Relaxed structures from a DFT study of interstitial O at the intrinsic stacking fault on (111) in Al (Fm-3m)

They can include metastable forms, forms that only their symmetry keeps from distorting, and reference structures, such as a clean host or a free molecule. Many lattices were held, and may come from another functional. Learned potentials proposed many of the starting structures, and made any amorphous part.

A periodic cell with the fault and a point defect at one site (132 Al and 1 O atoms), relaxed in r2SCAN:
133
Lattice="8.4618 -4.8854 0 0 9.7708 0 0 0 25.3872" pbc="T T T"
Al 8.458 -3.257 2.269
Al 4.233 -0.819 2.267
Al 7.05 -0.816 2.265
Al 2.824 1.628 2.269
Al 5.643 1.626 2.265
Al 1.41 4.072 2.267
Al 4.232 4.07 2.265
Al 7.049 4.067 2.267
Al -0.001 6.51 2.265
Al 2.821 6.51 2.265
Al 5.639 6.512 2.265
Al 1.41 8.949 2.269
Al 5.635 -1.628 4.563
Al 8.458 -1.628 4.568
Al 1.41 0.812 4.574
Al 4.236 0.813 4.568
Al 7.051 0.812 4.565
Al 8.461 3.249 4.568
Al 2.824 3.258 4.568
Al 5.647 3.257 4.563
Al 1.41 5.69 4.563
Al 4.231 5.697 4.565
Al 7.046 5.699 4.568
Al 2.821 8.135 4.568
Al 7.031 -2.434 6.859
Al 2.833 -0.01 6.872
Al 5.64 0.003 6.873
Al 8.457 -0.006 6.873
Al 7.056 2.438 6.873
Al 1.41 2.455 6.872
Al 4.251 2.452 6.859
Al 2.825 4.879 6.873
Al 5.642 4.888 6.873
Al 8.449 4.875 6.872
Al 1.41 7.302 6.859
Al 4.226 7.323 6.873
Al 8.351 -3.196 9.149
Al 2.931 1.69 9.149
Al 1.41 8.826 9.149
Al 4.236 -0.82 9.177
Al 7.028 -0.798 9.184
Al 5.669 1.636 9.184
Al 8.457 1.596 9.184
Al 1.41 4.075 9.177
Al 4.254 4.088 9.184
Al 7.046 4.065 9.177
Al 2.825 6.482 9.184
Al 5.613 6.522 9.184
O 1.41 0.812 9.783
Al 5.638 -1.629 11.51
Al 8.452 -1.608 11.519
Al 4.256 0.808 11.519
Al 7.051 0.812 11.497
Al 8.446 3.234 11.519
Al 2.83 3.277 11.519
Al 5.644 3.256 11.51
Al 1.41 5.694 11.51
Al 4.231 5.697 11.497
Al 7.026 5.694 11.519
Al 2.836 8.12 11.519
Al 1.41 0.812 11.655
Al 4.237 -0.821 13.844
Al 7.053 -0.818 13.837
Al 5.639 1.625 13.837
Al 1.41 4.076 13.844
Al 4.229 4.067 13.837
Al 7.045 4.065 13.844
Al 0 6.513 13.837
Al 2.82 6.513 13.837
Al 5.643 6.511 13.837
Al 8.451 -3.253 13.87
Al 2.831 1.632 13.87
Al 1.41 8.942 13.87
Al 5.644 -1.633 16.152
Al 8.459 -1.623 16.16
Al 1.41 0.812 16.171
Al 4.239 0.81 16.16
Al 7.051 0.812 16.155
Al 8.456 3.248 16.16
Al 2.823 3.263 16.16
Al 5.638 3.252 16.152
Al 1.41 5.701 16.152
Al 4.231 5.697 16.155
Al 7.043 5.695 16.16
Al 2.826 8.133 16.16
Al 7.048 -2.443 18.45
Al 2.825 -0.005 18.454
Al 5.643 -0.004 18.453
Al 1.41 2.445 18.454
Al 4.234 2.442 18.45
Al 7.05 2.439 18.453
Al 0 4.885 18.453
Al 2.82 4.885 18.453
Al 5.639 4.882 18.453
Al 8.457 4.88 18.454
Al 1.41 7.321 18.45
Al 4.232 7.325 18.453
Al 8.459 -3.258 20.756
Al 4.232 -0.818 20.757
Al 7.05 -0.817 20.754
Al 2.823 1.627 20.756
Al 5.641 1.627 20.754
Al 1.41 4.07 20.757
Al 4.232 4.068 20.754
Al 7.05 4.068 20.757
Al 0.001 6.51 20.754
Al 2.82 6.51 20.754
Al 5.641 6.512 20.754
Al 1.41 8.95 20.756
Al 5.642 -1.632 23.053
Al 8.46 -1.631 23.054
Al 1.41 0.812 23.052
Al 4.232 0.813 23.054
Al 7.051 0.812 23.051
Al 2.822 3.254 23.054
Al 5.64 3.254 23.053
Al 1.41 5.698 23.053
Al 4.231 5.697 23.051
Al 7.05 5.698 23.054
Al 0 8.138 23.054
Al 2.82 8.138 23.054
Al 7.052 -2.446 25.354
Al 2.823 -0.004 25.354
Al 5.642 -0.004 25.354
Al 1.41 2.443 25.354
Al 4.23 2.44 25.354
Al 7.05 2.44 25.354
Al 0 4.884 25.354
Al 2.82 4.884 25.354
Al 5.64 4.882 25.354
Al 8.459 4.881 25.354
Al 1.41 7.326 25.354
Al 4.232 7.325 25.354

A periodic cell with the fault and a point defect at one site (132 Al and 1 O atoms), relaxed in r2SCAN:
133
Lattice="8.4618 -4.8854 0 0 9.7708 0 0 0 25.3872" pbc="T T T"
Al 8.456 -3.258 2.268
Al 4.232 -0.821 2.268
Al 7.048 -0.814 2.269
Al 2.82 1.627 2.269
Al 5.645 1.628 2.268
Al 1.407 4.073 2.268
Al 4.233 4.073 2.268
Al 7.054 4.071 2.269
Al -0.001 6.512 2.272
Al 2.82 6.509 2.269
Al 5.641 6.512 2.272
Al 1.408 8.95 2.268
Al 7.052 -4.072 4.573
Al 5.64 -1.629 4.573
Al 8.452 -1.625 4.56
Al 1.403 0.809 4.565
Al 4.237 0.809 4.565
Al 7.05 0.813 4.573
Al 2.82 3.263 4.565
Al 5.65 3.261 4.56
Al 1.41 5.697 4.573
Al 4.23 5.697 4.573
Al 0 8.141 4.573
Al 2.82 8.13 4.56
Al 2.82 -0.025 6.845
Al 1.389 2.453 6.845
Al 4.251 2.453 6.845
Al 7.047 -2.442 6.88
Al 0.001 0 6.889
Al 5.639 0 6.889
Al 8.457 0.001 6.88
Al 7.055 2.443 6.88
Al 2.82 4.881 6.889
Al 5.645 4.886 6.88
Al 1.409 7.322 6.88
Al 4.23 7.322 6.88
Al 2.82 1.627 9.01
Al 1.418 -0.818 9.188
Al 4.222 -0.818 9.188
Al 7.047 -0.814 9.186
Al 0.002 1.635 9.188
Al 5.638 1.635 9.188
Al 1.404 4.063 9.188
Al 4.236 4.063 9.188
Al 7.055 4.072 9.186
Al -0.001 6.512 9.181
Al 2.82 6.508 9.186
Al 5.641 6.512 9.181
Al 5.667 -1.66 11.505
Al 8.434 -1.614 11.506
Al 1.258 0.725 11.48
Al 4.381 0.725 11.48
Al 7.09 0.804 11.505
Al 8.434 3.226 11.505
Al 5.668 3.271 11.506
Al 2.82 3.43 11.48
Al 1.397 5.736 11.505
Al 4.243 5.736 11.505
Al 7.012 5.69 11.505
Al 2.82 8.109 11.506
O 2.82 1.627 11.966
Al 8.443 -3.251 13.842
Al 4.233 -0.835 13.842
Al 7.048 -0.814 13.847
Al 5.659 1.634 13.842
Al 1.394 4.082 13.842
Al 4.246 4.082 13.842
Al 7.054 4.071 13.847
Al -0.001 6.512 13.833
Al 2.82 6.509 13.847
Al 5.641 6.512 13.833
Al 1.407 8.935 13.842
Al 2.82 1.627 13.899
Al 8.454 -1.626 16.149
Al 5.648 3.259 16.149
Al 2.82 8.132 16.149
Al 7.054 -4.073 16.154
Al 5.639 -1.627 16.154
Al 1.405 0.81 16.17
Al 4.235 0.81 16.17
Al 7.047 0.813 16.154
Al 2.82 3.26 16.17
Al 1.411 5.695 16.154
Al 4.228 5.695 16.154
Al 0.001 8.144 16.154
Al 4.232 -2.444 18.452
Al 7.051 -2.446 18.452
Al 2.82 -0.008 18.459
Al 5.647 -0.005 18.455
Al 1.404 2.444 18.459
Al 4.236 2.444 18.459
Al 7.051 2.44 18.452
Al 0 4.885 18.452
Al 2.82 4.891 18.455
Al 5.639 4.885 18.452
Al 8.455 4.88 18.455
Al 1.408 7.327 18.452
Al 8.457 -3.259 20.758
Al 4.233 -0.819 20.758
Al 7.053 -0.817 20.76
Al 2.82 1.627 20.756
Al 5.644 1.626 20.758
Al 1.408 4.073 20.758
Al 4.232 4.073 20.758
Al 7.048 4.068 20.76
Al -0.001 6.512 20.759
Al 2.82 6.515 20.76
Al 5.641 6.512 20.759
Al 1.407 8.952 20.758
Al 5.643 -1.629 23.056
Al 8.46 -1.63 23.057
Al 1.406 0.811 23.056
Al 4.234 0.811 23.056
Al 7.051 0.81 23.056
Al 2.82 3.259 23.056
Al 5.642 3.256 23.057
Al 8.459 3.256 23.056
Al 1.411 5.699 23.056
Al 4.229 5.699 23.056
Al 7.05 5.696 23.056
Al 2.82 8.14 23.057
Al 7.05 -2.443 25.356
Al 2.82 -0.005 25.355
Al 5.642 -0.002 25.355
Al 8.46 -0.002 25.356
Al 1.407 2.443 25.355
Al 4.233 2.443 25.355
Al 7.051 2.442 25.356
Al 2.82 4.885 25.355
Al 5.642 4.884 25.356
Al 8.46 4.883 25.355
Al 1.41 7.325 25.356
Al 4.229 7.325 25.356

A periodic cell with the fault and a point defect at one site (132 Al and 1 O atoms), relaxed in r2SCAN:
133
Lattice="8.4618 -4.8854 0 0 9.7708 0 0 0 25.3872" pbc="T T T"
Al 5.639 -3.256 2.274
Al 8.458 -3.255 2.273
Al 4.232 -0.816 2.274
Al 7.049 -0.815 2.274
Al 2.823 1.63 2.273
Al 5.641 1.63 2.274
Al 1.409 4.073 2.274
Al 4.232 4.071 2.274
Al 7.049 4.07 2.274
Al 0 6.512 2.274
Al 2.819 6.512 2.274
Al 1.409 8.953 2.273
Al 5.636 -1.626 4.572
Al 8.456 -1.625 4.573
Al 1.409 0.814 4.574
Al 4.235 0.816 4.573
Al 7.05 0.814 4.575
Al 2.824 3.26 4.573
Al 5.645 3.259 4.572
Al 8.46 3.251 4.573
Al 1.409 5.694 4.572
Al 4.23 5.699 4.575
Al 7.045 5.701 4.573
Al 2.821 8.136 4.573
Al 7.038 -2.436 6.869
Al 2.827 -0.005 6.873
Al 5.64 0.001 6.881
Al 8.46 -0.002 6.881
Al 4.242 2.449 6.869
Al 7.052 2.442 6.881
Al 1.409 2.451 6.873
Al 2.821 4.884 6.881
Al 5.641 4.887 6.881
Al 8.453 4.881 6.873
Al 1.409 7.313 6.869
Al 4.228 7.327 6.881
Al 8.436 -3.243 9.142
Al 2.844 1.642 9.142
Al 1.409 8.928 9.142
Al 4.23 -0.815 9.19
Al 7.046 -0.812 9.184
Al 5.644 1.63 9.184
Al 8.461 1.623 9.184
Al 1.409 4.071 9.19
Al 4.234 4.073 9.184
Al 7.05 4.071 9.19
Al 2.82 6.509 9.184
Al 5.636 6.516 9.184
Al 1.409 0.814 11.309
Al 2.823 -1.623 11.502
Al 5.645 -1.631 11.502
Al 4.227 0.808 11.502
Al 7.05 0.814 11.501
Al 0.006 3.257 11.502
Al 2.813 3.257 11.502
Al 5.636 3.254 11.502
Al 8.457 3.262 11.502
Al 1.409 5.705 11.502
Al 4.23 5.699 11.501
Al 7.053 5.693 11.502
Al 8.305 -3.167 13.798
Al 4.258 -0.831 13.834
Al 7.022 -0.784 13.837
Al 5.681 1.638 13.837
Al 8.449 1.588 13.837
Al 2.975 1.718 13.798
Al 1.409 4.104 13.834
Al 4.258 4.101 13.837
Al 7.022 4.054 13.834
Al 2.832 6.474 13.837
Al 5.599 6.523 13.837
Al 1.409 8.776 13.798
O 1.409 0.814 14.255
Al 7.038 -4.063 16.154
Al 5.633 -1.625 16.161
Al 8.447 -1.622 16.154
Al 1.409 0.814 16.197
Al 4.243 0.822 16.154
Al 7.05 0.814 16.152
Al 2.833 3.264 16.154
Al 5.647 3.261 16.161
Al 1.409 5.691 16.161
Al 4.23 5.699 16.152
Al 0 8.127 16.154
Al 2.819 8.127 16.154
Al 4.226 -2.439 18.456
Al 7.042 -2.438 18.454
Al 2.821 -0.001 18.466
Al 5.635 0.001 18.456
Al 1.409 2.444 18.466
Al 4.238 2.447 18.454
Al 7.054 2.446 18.456
Al 0 4.88 18.456
Al 2.818 4.88 18.456
Al 5.645 4.886 18.456
Al 8.459 4.884 18.466
Al 1.409 7.319 18.454
Al 8.457 -3.255 20.767
Al 4.232 -0.816 20.761
Al 7.05 -0.814 20.76
Al 2.823 1.63 20.767
Al 5.641 1.628 20.76
Al 8.46 1.628 20.76
Al 1.409 4.073 20.761
Al 4.23 4.071 20.76
Al 7.048 4.07 20.761
Al 2.82 6.513 20.76
Al 5.639 6.513 20.76
Al 1.409 8.952 20.767
Al 5.642 -1.63 23.062
Al 8.459 -1.625 23.061
Al 1.409 0.814 23.062
Al 4.234 0.814 23.061
Al 7.05 0.814 23.063
Al 2.822 3.26 23.061
Al 5.638 3.255 23.062
Al 8.458 3.253 23.061
Al 1.409 5.702 23.062
Al 4.23 5.699 23.063
Al 7.046 5.699 23.061
Al 2.822 8.138 23.061
Al 4.231 -2.442 25.36
Al 7.05 -2.443 25.361
Al 2.823 -0.002 25.362
Al 5.64 -0.002 25.36
Al 1.409 2.446 25.362
Al 4.23 2.443 25.361
Al 7.049 2.443 25.36
Al 0 4.886 25.36
Al 2.818 4.886 25.36
Al 5.64 4.883 25.36
Al 8.458 4.883 25.362
Al 1.409 7.327 25.361

A periodic cell with the fault and a point defect at one site (132 Al and 1 O atoms), relaxed in r2SCAN:
133
Lattice="8.4618 -4.8854 0 0 9.7708 0 0 0 25.3872" pbc="T T T"
Al 5.64 -3.256 2.291
Al 8.46 -3.253 2.291
Al 1.411 -0.814 2.291
Al 4.229 -0.815 2.289
Al 7.052 -0.812 2.289
Al 2.819 1.63 2.291
Al 5.638 1.631 2.289
Al 8.46 1.63 2.291
Al 1.407 4.073 2.289
Al 4.23 4.071 2.289
Al 7.048 4.072 2.291
Al 2.82 6.517 2.289
Al 7.048 -4.069 4.588
Al 2.82 -1.627 4.588
Al 5.639 -1.627 4.587
Al 8.46 -1.626 4.588
Al 1.411 0.817 4.588
Al 4.229 0.816 4.587
Al 7.051 0.815 4.587
Al 2.82 3.258 4.587
Al 5.639 3.258 4.588
Al 8.46 3.256 4.588
Al 1.408 5.701 4.587
Al 4.229 5.702 4.587
Al 8.46 -4.884 6.891
Al 4.23 -2.442 6.889
Al 7.048 -2.438 6.891
Al 2.822 0.002 6.891
Al 5.64 0.001 6.888
Al 8.46 0.002 6.889
Al 1.411 2.447 6.891
Al 4.229 2.444 6.889
Al 7.049 2.441 6.891
Al 2.819 4.887 6.888
Al 5.636 4.887 6.891
Al 1.41 7.327 6.891
Al 5.639 -3.255 9.183
Al 8.46 -3.253 9.19
Al 1.411 -0.814 9.19
Al 4.23 -0.814 9.181
Al 7.05 -0.812 9.181
Al 2.82 1.631 9.183
Al 5.639 1.63 9.181
Al 8.46 1.629 9.183
Al 1.408 4.074 9.181
Al 4.229 4.072 9.181
Al 7.047 4.071 9.19
Al 2.82 6.515 9.181
Al 7.046 -4.067 11.503
Al 2.821 -1.628 11.496
Al 5.639 -1.624 11.488
Al 8.46 -1.625 11.496
Al 1.413 0.818 11.503
Al 4.233 0.814 11.488
Al 7.047 0.814 11.488
Al 2.819 3.262 11.488
Al 5.638 3.257 11.496
Al 8.46 3.254 11.503
Al 1.412 5.699 11.488
Al 4.226 5.7 11.488
Al 5.62 -3.244 13.808
Al 8.46 -3.243 13.822
Al 1.419 -0.819 13.822
Al 4.23 -0.806 13.815
Al 7.044 -0.816 13.815
Al 2.839 1.641 13.808
Al 5.646 1.626 13.815
Al 8.46 1.607 13.808
Al 1.415 4.069 13.815
Al 4.229 4.08 13.815
Al 7.04 4.067 13.822
Al 2.813 6.512 13.815
Al 6.942 -4.007 16.11
Al 2.825 -1.63 16.137
Al 5.617 -1.607 16.143
Al 8.46 -1.621 16.137
Al 4.258 0.825 16.143
Al 7.044 0.786 16.143
Al 1.517 0.878 16.11
Al 8.46 3.134 16.11
Al 2.842 3.279 16.143
Al 5.634 3.255 16.137
Al 1.415 5.671 16.143
Al 4.201 5.711 16.143
O 8.46 -4.884 16.751
Al 5.64 0.001 18.448
Al 2.819 4.887 18.448
Al 4.217 -2.434 18.458
Al 7.03 -2.427 18.463
Al 2.841 0.012 18.463
Al 8.46 -0.013 18.458
Al 7.048 2.42 18.463
Al 1.429 2.458 18.463
Al 4.242 2.451 18.458
Al 5.617 4.897 18.463
Al 1.411 7.305 18.463
Al 8.46 -4.884 18.608
Al 5.627 -3.248 20.772
Al 8.46 -3.242 20.796
Al 1.421 -0.82 20.796
Al 4.226 -0.81 20.771
Al 7.049 -0.818 20.771
Al 2.832 1.637 20.772
Al 5.644 1.632 20.771
Al 8.46 1.615 20.772
Al 1.41 4.068 20.771
Al 4.233 4.076 20.771
Al 7.038 4.066 20.796
Al 2.814 6.517 20.771
Al 7.045 -4.067 23.083
Al 2.824 -1.63 23.082
Al 5.64 -1.626 23.075
Al 8.46 -1.621 23.082
Al 1.414 0.819 23.083
Al 4.23 0.815 23.075
Al 7.049 0.815 23.075
Al 2.819 3.26 23.075
Al 5.635 3.256 23.082
Al 8.46 3.253 23.083
Al 1.41 5.701 23.075
Al 4.228 5.7 23.075
Al 8.46 -4.884 25.377
Al 4.231 -2.442 25.378
Al 7.048 -2.438 25.377
Al 2.823 0.001 25.377
Al 5.64 0.001 25.381
Al 8.46 0.004 25.378
Al 1.411 2.447 25.377
Al 4.227 2.443 25.378
Al 7.048 2.441 25.377
Al 2.819 4.887 25.381
Al 5.636 4.887 25.377
Al 1.411 7.326 25.377

A periodic cell with the fault and a point defect at one site (132 Al and 1 O atoms), relaxed in r2SCAN:
133
Lattice="8.4618 -4.8854 0 0 9.7708 0 0 0 25.3872" pbc="T T T"
O 2.821 1.628 0.559
Al 5.642 -3.258 2.283
Al 8.443 -3.248 2.3
Al 4.233 -0.837 2.3
Al 7.038 -0.807 2.298
Al 5.661 1.637 2.3
Al 1.393 4.083 2.3
Al 4.25 4.083 2.3
Al 7.066 4.079 2.298
Al 0.001 6.513 2.283
Al 2.821 6.497 2.298
Al 1.409 8.934 2.3
Al 2.821 1.628 2.425
Al 7.057 -4.068 4.604
Al 5.636 -1.627 4.604
Al 8.449 -1.622 4.606
Al 1.402 0.809 4.626
Al 4.24 0.809 4.626
Al 7.047 0.818 4.604
Al 2.821 3.266 4.626
Al 5.655 3.264 4.606
Al 1.41 5.693 4.604
Al 4.233 5.693 4.604
Al 0.006 8.144 4.604
Al 2.821 8.126 4.606
Al 7.05 -2.444 6.911
Al 2.821 -0.007 6.919
Al 5.645 -0.003 6.918
Al 1.406 2.445 6.919
Al 4.237 2.445 6.919
Al 7.054 2.442 6.911
Al 0 4.886 6.911
Al 2.821 4.888 6.918
Al 5.642 4.886 6.911
Al 8.459 4.883 6.918
Al 1.41 7.326 6.911
Al 4.233 7.326 6.911
Al 5.642 -3.258 9.212
Al 8.458 -3.258 9.209
Al 4.234 -0.818 9.209
Al 7.054 -0.816 9.21
Al 2.821 1.628 9.209
Al 5.646 1.627 9.209
Al 1.409 4.074 9.209
Al 4.233 4.074 9.209
Al 7.05 4.069 9.21
Al 0.001 6.513 9.212
Al 2.821 6.516 9.21
Al 1.408 8.953 9.209
Al 7.053 -4.073 11.517
Al 2.821 -1.629 11.519
Al 5.642 -1.628 11.517
Al 1.409 0.812 11.517
Al 4.233 0.812 11.517
Al 7.051 0.813 11.517
Al 0.001 3.256 11.519
Al 2.821 3.259 11.517
Al 5.642 3.256 11.519
Al 1.412 5.698 11.517
Al 4.23 5.698 11.517
Al 0 8.143 11.517
Al 5.642 -3.258 13.835
Al 1.412 -0.815 13.837
Al 4.231 -0.815 13.837
Al 7.053 -0.816 13.835
Al 0.001 1.629 13.837
Al 2.821 1.628 13.836
Al 5.642 1.629 13.837
Al 1.41 4.07 13.837
Al 4.232 4.07 13.837
Al 7.051 4.07 13.835
Al 0.001 6.513 13.835
Al 2.821 6.514 13.835
Al 7.052 -4.072 16.143
Al 5.642 -1.629 16.143
Al 8.461 -1.628 16.145
Al 1.407 0.812 16.145
Al 4.235 0.812 16.145
Al 7.052 0.813 16.143
Al 2.821 3.26 16.145
Al 5.643 3.257 16.145
Al 1.411 5.699 16.143
Al 4.231 5.699 16.143
Al 0 8.142 16.143
Al 2.821 8.14 16.145
Al 7.05 -2.443 18.437
Al 2.821 -0.006 18.445
Al 5.644 -0.002 18.439
Al 1.406 2.445 18.445
Al 4.236 2.445 18.445
Al 7.054 2.442 18.437
Al 0 4.886 18.437
Al 2.821 4.887 18.439
Al 5.643 4.886 18.437
Al 8.46 4.883 18.439
Al 1.41 7.326 18.437
Al 4.232 7.326 18.437
Al 5.642 -3.258 20.741
Al 8.457 -3.256 20.745
Al 4.233 -0.82 20.745
Al 7.047 -0.812 20.738
Al 5.647 1.629 20.745
Al 1.407 4.074 20.745
Al 4.235 4.074 20.745
Al 7.057 4.073 20.738
Al 0.001 6.513 20.741
Al 2.821 6.508 20.738
Al 1.409 8.951 20.745
Al 2.821 1.628 20.752
Al 7.05 -4.068 23.043
Al 5.64 -1.633 23.043
Al 8.444 -1.618 23.034
Al 1.396 0.805 23.046
Al 4.246 0.805 23.046
Al 7.054 0.817 23.043
Al 2.821 3.273 23.046
Al 5.661 3.267 23.034
Al 1.407 5.699 23.043
Al 4.236 5.699 23.043
Al 0.002 8.138 23.043
Al 2.821 8.12 23.034
Al 2.821 -0.133 25.329
Al 1.297 2.508 25.329
Al 4.346 2.508 25.329
Al 7.024 -2.433 25.363
Al 5.647 -0.004 25.354
Al 8.439 0.018 25.363
Al 7.08 2.452 25.363
Al 2.821 4.89 25.354
Al 5.665 4.904 25.363
Al 8.457 4.882 25.354
Al 1.406 7.298 25.363
Al 4.236 7.298 25.363
